Relaxed crystal structures

RbSbB2O6 (Pmn21), relaxed in r2SCAN:
{"group": "Pmn2_1", "cell": {"a": 7.38, "b": 3.837, "c": 9.431}, "sites": [["Rb", "2a", 0, 0.0617, 0], ["Sb", "2a", 0, 0.3766, 0.4045], ["B", "4b", 0.1698, 0.5179, 0.6858], ["O", "2a", 0, 0.5452, 0.7502], ["O", "2a", 0, 0.8773, 0.4065], ["O", "4b", 0.1851, 0.3563, 0.2561], ["O", "4b", 0.1929, 0.3864, 0.5526]]}

Rb2TaSbO6 (P-6m2), relaxed in r2SCAN:
{"group": "P-6m2", "cell": {"a": 5.927, "c": 9.68}, "sites": [["Rb", "2g", 0, 0, 0.2442], ["Rb", "1c", "1/3", "2/3", 0], ["Rb", "1f", "2/3", "1/3", 0.5], ["Ta", "2h", "1/3", "2/3", 0.3572], ["Sb", "2i", "2/3", "1/3", 0.1431], ["O", "6n", 0.5012, 0.4988, 0.2523], ["O", "3j", 0.8112, 0.1888, 0], ["O", "3k", 0.1926, 0.8074, 0.5]]}

Cs2TaSbO6 (Imma), relaxed in r2SCAN:
{"group": "Imma", "cell": {"a": 7.674, "b": 7.652, "c": 10.846}, "sites": [["Sb", "4a", 0, 0, 0], ["Ta", "4c", 0.25, 0.25, 0.25], ["Cs", "4b", 0, 0, 0.5], ["Cs", "4d", 0.25, 0.25, 0.75], ["O", "4e", 0, 0.25, 0.9394], ["O", "4e", 0, 0.25, 0.3056], ["O", "16j", 0.1816, 0.068, 0.1255]]}
